Relaxed structures from a DFT study of interstitial O at the asymmetric 61.9° grain boundary (1 -5 5)/(-7 -1 1) (Σ17) in fluorite CoSi2

They can include metastable forms and reference structures, such as a clean host or a free molecule. Learned potentials proposed many of the starting structures, and made any amorphous part.

The boundary with its guest (Co78O2Si156), relaxed in r2SCAN:
236
Lattice="7.5173 0 0.0009 1.8793 13.4211 0.0069 -3.9363 6.152 29.4572" pbc="T T T"
Si 3.761 1.349 0.193
Si 7.55 1.295 0.247
Co 1.883 2.677 0.429
Co 5.687 2.709 0.378
Si 3.764 3.988 0.719
Si 7.544 4.03 0.746
Co 1.71 7.743 0.904
Si 3.704 6.529 0.953
Si 7.325 6.563 1.112
Co 5.517 7.939 1.057
Si 3.569 9.062 1.151
Si 7.424 9.21 1.228
Si 3.845 11.875 1.537
Si 7.565 11.768 1.643
Co 5.762 13.205 1.837
Co 1.955 13.004 1.927
Si 1.922 1.014 2.036
Si 5.736 1.05 2.002
Si 1.834 3.709 2.489
Si 5.593 3.697 2.47
Si 1.788 6.412 2.822
Si 1.754 8.919 2.817
Co 3.694 5.13 2.862
Co 7.416 5.11 2.899
Si 5.542 6.492 2.873
Si 5.545 9.066 2.918
O 4.605 10.913 2.856
Co 7.492 10.125 3.538
Si 5.924 11.755 3.587
Si 1.85 11.487 3.652
Co 3.498 9.72 3.885
Si 5.576 14.153 3.919
Si 1.836 14.076 3.955
Co 1.822 1.986 4.101
Co 5.592 1.978 4.074
Si -0.055 3.242 4.207
Si 3.71 3.266 4.191
Si 3.666 6.697 4.547
Si 7.433 6.677 4.57
Co 1.782 7.955 4.791
Co 5.544 7.985 4.811
Si 3.64 11.317 5.54
Si 7.491 11.322 5.48
Si 1.81 3.544 5.835
Si 5.565 3.533 5.807
Co -0.086 4.831 5.766
Co 3.693 4.846 5.757
Co 5.554 12.543 5.782
Si 3.687 13.983 5.842
Si 7.443 13.957 5.801
Co 1.804 12.598 5.903
Si 7.443 8.915 6.031
Si 3.642 8.901 6.072
Si 1.795 6.112 6.21
Si 5.56 6.12 6.193
Si 5.602 10.533 6.932
Si 1.831 10.527 6.99
Co 5.553 8.363 7.347
Co 1.773 8.33 7.394
Si 1.777 14.061 7.646
Si 5.574 14.051 7.612
Si 5.545 2.375 7.779
Si 1.795 2.434 7.871
Si -0.074 4.489 7.995
Si 3.651 4.491 7.989
Co 1.795 12.05 8.527
Co 5.55 12.045 8.496
Si 1.787 6.284 8.618
Si 5.551 6.401 8.588
Si -0.093 8.118 8.84
Si 3.666 8.113 8.835
Co -0.114 2.391 9.067
Co 3.696 2.392 9.066
Si 1.784 9.876 9.336
Si 5.547 9.874 9.306
Co 5.549 4.167 9.482
Si 3.676 11.768 9.737
Si 7.424 11.77 9.729
Co -0.121 5.961 9.81
Co 3.701 5.959 9.804
Si 5.552 13.64 10.136
Si 1.789 13.642 10.155
Si 7.428 15.382 10.479
Si 3.671 15.467 10.458
Co -0.092 9.607 10.586
Co 3.668 9.605 10.579
Si -0.01 3.882 10.848
Si 3.591 3.882 10.847
Si 1.789 5.727 11.179
Si 5.547 5.8 11.241
Co 7.424 13.345 11.421
Co 3.675 13.382 11.397
Si -0.093 7.539 11.554
Si 3.669 7.539 11.551
Si 1.792 9.394 11.925
Si 5.545 9.397 11.922
Co 5.549 3.637 12.031
Co 1.791 3.61 12.134
Si -0.088 11.209 12.282
Si 3.672 11.229 12.27
Si 1.797 13.08 12.703
Si 5.543 13.082 12.704
Co 1.789 7.285 12.844
Co 5.545 7.315 12.883
Si 3.674 14.937 13.083
Si 7.43 14.952 13.061
Si -0.107 3.347 13.413
Si 3.687 3.349 13.415
Co 1.799 10.97 13.588
Co 5.544 10.973 13.591
Si 1.792 5.188 13.799
Si 5.548 5.19 13.779
Si -0.085 7.037 14.172
Si 3.662 7.038 14.175
Co 1.78 14.676 14.365
Co 5.567 14.677 14.37
Si 1.796 8.867 14.536
Si 5.549 8.884 14.559
Si -0.085 10.704 14.896
Si 3.668 10.72 14.919
Co -0.103 4.911 15.084
Co 3.684 4.911 15.089
Si 1.802 12.549 15.28
Si 5.549 12.55 15.283
Si -0.085 14.397 15.675
Si 3.671 14.4 15.656
Co -0.081 8.615 15.864
Co 3.665 8.618 15.866
Si 1.776 16.239 16.039
Si 5.571 16.241 16.042
Si -1.966 4.636 16.394
Si 1.79 4.651 16.371
Co -0.082 12.273 16.572
Co 3.674 12.303 16.611
Si -0.079 6.505 16.751
Si 3.667 6.508 16.752
Si 1.792 8.359 17.185
Si 5.551 8.378 17.173
Co 3.673 15.978 17.321
Co -0.085 15.951 17.423
Si -0.082 10.191 17.533
Si 3.672 10.194 17.53
Si 1.795 12.049 17.904
Si 5.556 12.048 17.9
Co -1.96 6.243 18.034
Co 1.788 6.206 18.057
Si -0.083 13.787 18.213
Si 3.674 13.86 18.276
Si 1.873 15.705 18.607
Si 5.474 15.706 18.607
Co 1.796 9.982 18.875
Co 5.555 9.981 18.869
Si 1.793 4.121 18.996
Si -1.964 4.205 18.976
Si -0.088 5.948 19.319
Si 3.675 5.946 19.3
Co 5.585 13.627 19.645
Si -1.961 7.817 19.725
Si 1.787 7.82 19.718
Co 1.763 13.628 19.651
Co -0.085 15.42 19.973
Si -0.084 9.713 20.149
Si 3.679 9.712 20.118
Co 1.767 17.196 20.389
Co 5.578 17.197 20.388
Si 1.797 11.475 20.619
Si 5.557 11.47 20.615
Si 3.677 13.303 20.836
Co 3.669 7.538 20.927
Si -0.087 13.187 20.867
Co -0.086 7.543 20.958
Si 1.812 15.097 21.465
Si 5.537 15.098 21.46
Si 3.668 17.154 21.584
Si -0.081 17.212 21.675
Si -0.11 5.537 21.842
Si 3.687 5.526 21.808
Co -0.089 11.224 22.108
Co 3.691 11.258 22.06
Si -0.138 9.055 22.523
Si 3.633 9.061 22.465
Si 3.669 13.475 23.244
Si -0.096 13.468 23.262
Si -1.98 10.673 23.424
Si 1.822 10.686 23.382
Si 1.777 5.605 23.612
Co 3.66 6.989 23.551
Si 3.653 16.044 23.62
Si -0.102 16.055 23.648
Si -1.979 5.63 23.654
Co -0.09 7.045 23.673
Co 1.771 14.742 23.697
Co 5.55 14.757 23.689
Si 1.823 8.271 23.915
Si -2.027 8.266 23.975
Co -0.08 11.603 24.643
Co 3.682 11.633 24.664
Si -1.969 12.911 24.884
Si 1.798 12.89 24.908
Si 5.519 16.346 25.248
Si 1.754 16.322 25.264
Co -0.128 17.61 25.381
Co 3.642 17.602 25.354
Si -0.112 5.434 25.536
Si 3.627 5.512 25.499
Co 1.965 9.868 25.57
Si 3.614 8.101 25.803
Si -0.46 7.833 25.868
Co -2.029 9.463 25.917
Si -0.081 10.522 26.537
O 0.856 8.66 26.609
Si 3.71 10.669 26.637
Si -0.078 13.096 26.581
Si 3.676 13.176 26.633
Co -1.952 14.478 26.556
Co 1.769 14.458 26.593
Si -0.129 15.891 26.985
Si 3.629 15.879 26.966
Si 3.541 18.574 27.418
Co 3.509 6.583 27.528
Si -0.272 18.538 27.452
Co -0.298 6.382 27.618
Si -2.101 7.82 27.811
Si 1.618 7.712 27.918
Si -1.96 10.378 28.226
Si 1.894 10.526 28.304
Si -1.861 13.025 28.342
Co -0.053 11.649 28.397
Si 1.76 13.059 28.501
Co 3.754 11.844 28.55
Si -2.08 15.557 28.708
Si 1.7 15.599 28.735
Co 3.581 16.911 29.026
Co -0.223 16.879 29.076
Si -2.086 18.292 29.207
Si 1.703 18.238 29.261
